Relaxed structures from a DFT study of AlF2 adsorbed on Al-terminated γ-TiAl(110)

They can include metastable forms and reference structures, such as a clean host or a free molecule. Learned potentials proposed many of the starting structures, and made any amorphous part.

A slab (Al49F2Ti36), relaxed in rev-vdW-DF2 with the first 48 atoms held:
87
Lattice="12.1905 0 0 -4.0635 11.2331 0 0 0 25" pbc="T T F"
Al 0 1.404 6
Al 4.064 1.404 6
Al 8.127 1.404 6
Al 0 4.212 6
Al 4.064 4.212 6
Al 8.127 4.212 6
Al 0 7.021 6
Al 4.064 7.021 6
Al 8.127 7.021 6
Al 0 9.829 6
Al 4.064 9.829 6
Al 8.127 9.829 6
Ti 2.032 0 7.404
Ti 6.095 0 7.404
Ti 10.159 0 7.404
Ti 2.032 2.808 7.404
Ti 6.095 2.808 7.404
Ti 10.159 2.808 7.404
Ti -2.032 5.617 7.404
Ti 2.032 5.617 7.404
Ti 6.095 5.617 7.404
Ti -2.032 8.425 7.404
Ti 2.032 8.425 7.404
Ti 6.095 8.425 7.404
Al 0 1.404 8.808
Al 4.064 1.404 8.808
Al 8.127 1.404 8.808
Al 0 4.212 8.808
Al 4.064 4.212 8.808
Al 8.127 4.212 8.808
Al 0 7.021 8.808
Al 4.064 7.021 8.808
Al 8.127 7.021 8.808
Al 0 9.829 8.808
Al 4.064 9.829 8.808
Al 8.127 9.829 8.808
Ti 2.032 0 10.212
Ti 6.095 0 10.212
Ti 10.159 0 10.212
Ti 2.032 2.808 10.212
Ti 6.095 2.808 10.212
Ti 10.159 2.808 10.212
Ti -2.032 5.617 10.212
Ti 2.032 5.617 10.212
Ti 6.095 5.617 10.212
Ti -2.032 8.425 10.212
Ti 2.032 8.425 10.212
Ti 6.095 8.425 10.212
Al 0.002 1.408 11.635
Al 4.062 1.413 11.642
Al 8.124 1.395 11.632
Al -0.001 4.216 11.649
Al 4.058 4.217 11.648
Al 8.13 4.2 11.624
Al 0.001 7.02 11.634
Al 4.065 7.013 11.639
Al 8.131 7.028 11.62
Al 0.001 9.83 11.638
Al 4.06 9.819 11.636
Al 8.13 9.838 11.63
Ti 2.037 0.019 13.048
Ti 6.158 5.613 13.033
Ti 10.119 5.612 13.024
Ti -2.05 8.436 13.04
Ti 6.119 8.423 13.04
Ti 2.034 11.219 13.049
Ti 6.085 11.223 13.034
Ti 2.02 2.834 13.082
Ti 6.111 2.805 13.052
Ti 10.154 2.796 13.052
Ti 2.008 5.622 13.094
Ti 2.038 8.41 13.057
Al -0.07 7.037 14.331
Al 4.138 7.019 14.347
Al -0.021 1.384 14.351
Al 4.076 1.411 14.376
Al 8.13 1.389 14.365
Al 4.143 4.218 14.363
Al 8.144 4.2 14.374
Al 8.136 7.027 14.367
Al -0.011 9.824 14.366
Al 4.075 9.812 14.367
Al 8.128 9.839 14.358
Al -0.161 4.173 14.485
Al 1.926 5.442 15.705
F 0.511 4.389 16.246
F 2.569 5.937 17.169

A slab (Al49F2Ti36), relaxed in rev-vdW-DF2 with the first 48 atoms held:
87
Lattice="12.1905 0 0 -4.0635 11.2331 0 0 0 25" pbc="T T F"
Al 0 1.404 6
Al 4.064 1.404 6
Al 8.127 1.404 6
Al 0 4.212 6
Al 4.064 4.212 6
Al 8.127 4.212 6
Al 0 7.021 6
Al 4.064 7.021 6
Al 8.127 7.021 6
Al 0 9.829 6
Al 4.064 9.829 6
Al 8.127 9.829 6
Ti 2.032 0 7.404
Ti 6.095 0 7.404
Ti 10.159 0 7.404
Ti 2.032 2.808 7.404
Ti 6.095 2.808 7.404
Ti 10.159 2.808 7.404
Ti -2.032 5.617 7.404
Ti 2.032 5.617 7.404
Ti 6.095 5.617 7.404
Ti -2.032 8.425 7.404
Ti 2.032 8.425 7.404
Ti 6.095 8.425 7.404
Al 0 1.404 8.808
Al 4.064 1.404 8.808
Al 8.127 1.404 8.808
Al 0 4.212 8.808
Al 4.064 4.212 8.808
Al 8.127 4.212 8.808
Al 0 7.021 8.808
Al 4.064 7.021 8.808
Al 8.127 7.021 8.808
Al 0 9.829 8.808
Al 4.064 9.829 8.808
Al 8.127 9.829 8.808
Ti 2.032 0 10.212
Ti 6.095 0 10.212
Ti 10.159 0 10.212
Ti 2.032 2.808 10.212
Ti 6.095 2.808 10.212
Ti 10.159 2.808 10.212
Ti -2.032 5.617 10.212
Ti 2.032 5.617 10.212
Ti 6.095 5.617 10.212
Ti -2.032 8.425 10.212
Ti 2.032 8.425 10.212
Ti 6.095 8.425 10.212
Al 0.002 1.405 11.634
Al 4.068 1.411 11.638
Al 8.128 1.397 11.62
Al -0.004 4.208 11.648
Al 4.057 4.208 11.648
Al 8.132 4.226 11.624
Al 0 7.021 11.635
Al 4.058 7.007 11.642
Al 8.129 7.03 11.632
Al 0.005 9.835 11.636
Al 4.06 9.816 11.631
Al 8.127 9.836 11.636
Ti 6.157 2.814 13.032
Ti 10.118 2.812 13.026
Ti 2.03 8.404 13.047
Ti 6.094 8.423 13.045
Ti -2.031 8.454 13.039
Ti 2.054 11.23 13.039
Ti 6.066 11.226 13.042
Ti 2.052 0.018 13.056
Ti 2.01 2.803 13.092
Ti -2.031 5.631 13.05
Ti 2.007 5.59 13.081
Ti 6.119 5.618 13.054
Al -0.07 1.388 14.328
Al 4.144 1.407 14.35
Al 8.13 1.399 14.367
Al 4.14 4.207 14.361
Al 8.148 4.226 14.375
Al -0.023 7.045 14.357
Al 4.07 7.005 14.371
Al 8.137 7.04 14.364
Al 0.019 9.842 14.366
Al 4.059 9.812 14.364
Al 8.115 9.843 14.36
Al -0.163 4.252 14.489
Al 1.925 2.974 15.704
F 0.514 4.032 16.248
F 2.562 2.458 17.163

A slab (Al49F2Ti36), relaxed in rev-vdW-DF2 with the first 48 atoms held:
87
Lattice="12.1905 0 0 -4.0635 11.2331 0 0 0 25" pbc="T T F"
Al 0 1.404 6
Al 4.064 1.404 6
Al 8.127 1.404 6
Al 0 4.212 6
Al 4.064 4.212 6
Al 8.127 4.212 6
Al 0 7.021 6
Al 4.064 7.021 6
Al 8.127 7.021 6
Al 0 9.829 6
Al 4.064 9.829 6
Al 8.127 9.829 6
Ti 2.032 0 7.404
Ti 6.095 0 7.404
Ti 10.159 0 7.404
Ti 2.032 2.808 7.404
Ti 6.095 2.808 7.404
Ti 10.159 2.808 7.404
Ti -2.032 5.617 7.404
Ti 2.032 5.617 7.404
Ti 6.095 5.617 7.404
Ti -2.032 8.425 7.404
Ti 2.032 8.425 7.404
Ti 6.095 8.425 7.404
Al 0 1.404 8.808
Al 4.064 1.404 8.808
Al 8.127 1.404 8.808
Al 0 4.212 8.808
Al 4.064 4.212 8.808
Al 8.127 4.212 8.808
Al 0 7.021 8.808
Al 4.064 7.021 8.808
Al 8.127 7.021 8.808
Al 0 9.829 8.808
Al 4.064 9.829 8.808
Al 8.127 9.829 8.808
Ti 2.032 0 10.212
Ti 6.095 0 10.212
Ti 10.159 0 10.212
Ti 2.032 2.808 10.212
Ti 6.095 2.808 10.212
Ti 10.159 2.808 10.212
Ti -2.032 5.617 10.212
Ti 2.032 5.617 10.212
Ti 6.095 5.617 10.212
Ti -2.032 8.425 10.212
Ti 2.032 8.425 10.212
Ti 6.095 8.425 10.212
Al 0 1.397 11.636
Al 4.067 1.417 11.631
Al 8.123 1.398 11.636
Al -0.002 4.203 11.632
Al 4.069 4.226 11.642
Al 8.127 4.213 11.635
Al -0.005 7.008 11.624
Al 4.07 7.025 11.648
Al 8.13 7.025 11.649
Al -0.001 9.836 11.62
Al 4.059 9.822 11.638
Al 8.125 9.828 11.634
Ti 2.06 0.007 13.042
Ti 6.075 0.004 13.039
Ti 2.032 2.811 13.044
Ti 6.098 2.83 13.047
Ti 10.159 2.78 13.039
Ti -1.991 8.421 13.027
Ti 1.972 8.42 13.031
Ti 2.008 5.615 13.054
Ti 6.12 5.643 13.08
Ti 10.159 5.602 13.051
Ti 6.116 8.43 13.094
Ti 6.074 11.216 13.056
Al 8.195 9.846 14.329
Al 0.011 1.391 14.361
Al 4.069 1.422 14.363
Al 8.109 1.392 14.367
Al -0.01 4.193 14.364
Al 4.057 4.228 14.37
Al 8.151 4.188 14.357
Al -0.02 7.007 14.375
Al 3.986 7.026 14.361
Al -0.003 9.834 14.367
Al 3.985 9.828 14.35
Al 8.29 6.981 14.489
Al 6.203 8.257 15.706
F 7.616 7.202 16.25
F 5.56 8.766 17.165

A slab (Al49F2Ti36), relaxed in rev-vdW-DF2 with the first 48 atoms held:
87
Lattice="12.1905 0 0 -4.0635 11.2331 0 0 0 25" pbc="T T F"
Al 0 1.404 6
Al 4.064 1.404 6
Al 8.127 1.404 6
Al 0 4.212 6
Al 4.064 4.212 6
Al 8.127 4.212 6
Al 0 7.021 6
Al 4.064 7.021 6
Al 8.127 7.021 6
Al 0 9.829 6
Al 4.064 9.829 6
Al 8.127 9.829 6
Ti 2.032 0 7.404
Ti 6.095 0 7.404
Ti 10.159 0 7.404
Ti 2.032 2.808 7.404
Ti 6.095 2.808 7.404
Ti 10.159 2.808 7.404
Ti -2.032 5.617 7.404
Ti 2.032 5.617 7.404
Ti 6.095 5.617 7.404
Ti -2.032 8.425 7.404
Ti 2.032 8.425 7.404
Ti 6.095 8.425 7.404
Al 0 1.404 8.808
Al 4.064 1.404 8.808
Al 8.127 1.404 8.808
Al 0 4.212 8.808
Al 4.064 4.212 8.808
Al 8.127 4.212 8.808
Al 0 7.021 8.808
Al 4.064 7.021 8.808
Al 8.127 7.021 8.808
Al 0 9.829 8.808
Al 4.064 9.829 8.808
Al 8.127 9.829 8.808
Ti 2.032 0 10.212
Ti 6.095 0 10.212
Ti 10.159 0 10.212
Ti 2.032 2.808 10.212
Ti 6.095 2.808 10.212
Ti 10.159 2.808 10.212
Ti -2.032 5.617 10.212
Ti 2.032 5.617 10.212
Ti 6.095 5.617 10.212
Ti -2.032 8.425 10.212
Ti 2.032 8.425 10.212
Ti 6.095 8.425 10.212
Al 0.003 1.415 11.636
Al 4.066 1.404 11.638
Al 8.124 1.398 11.629
Al 0 4.22 11.647
Al 4.075 4.207 11.637
Al 8.113 4.204 11.625
Al -0.002 7.013 11.648
Al 4.076 7.025 11.636
Al 8.113 7.03 11.625
Al -0.001 9.82 11.636
Al 4.065 9.825 11.637
Al 8.129 9.837 11.63
Ti 2.042 0.002 13.042
Ti 10.162 0.011 13.033
Ti 10.152 2.819 13.039
Ti 10.062 5.617 12.986
Ti -2.04 8.416 13.04
Ti 2.026 11.22 13.04
Ti 2.041 2.821 13.063
Ti 6.116 2.803 13.065
Ti 2.096 5.617 13.061
Ti 6.097 5.617 13.054
Ti 2.039 8.411 13.063
Ti 6.12 8.43 13.063
Al 8.123 1.376 14.348
Al 8.126 9.859 14.349
Al 0.002 1.42 14.365
Al 4.07 1.4 14.362
Al 0.05 4.226 14.391
Al 4.094 4.205 14.378
Al 0.049 7.004 14.391
Al 4.096 7.03 14.377
Al -0.004 9.816 14.369
Al 4.072 9.828 14.357
Al 8.055 4.156 14.468
Al 8.058 7.078 14.469
Al 10 5.614 15.565
F 8.908 4.33 16.257
F 8.911 6.898 16.259
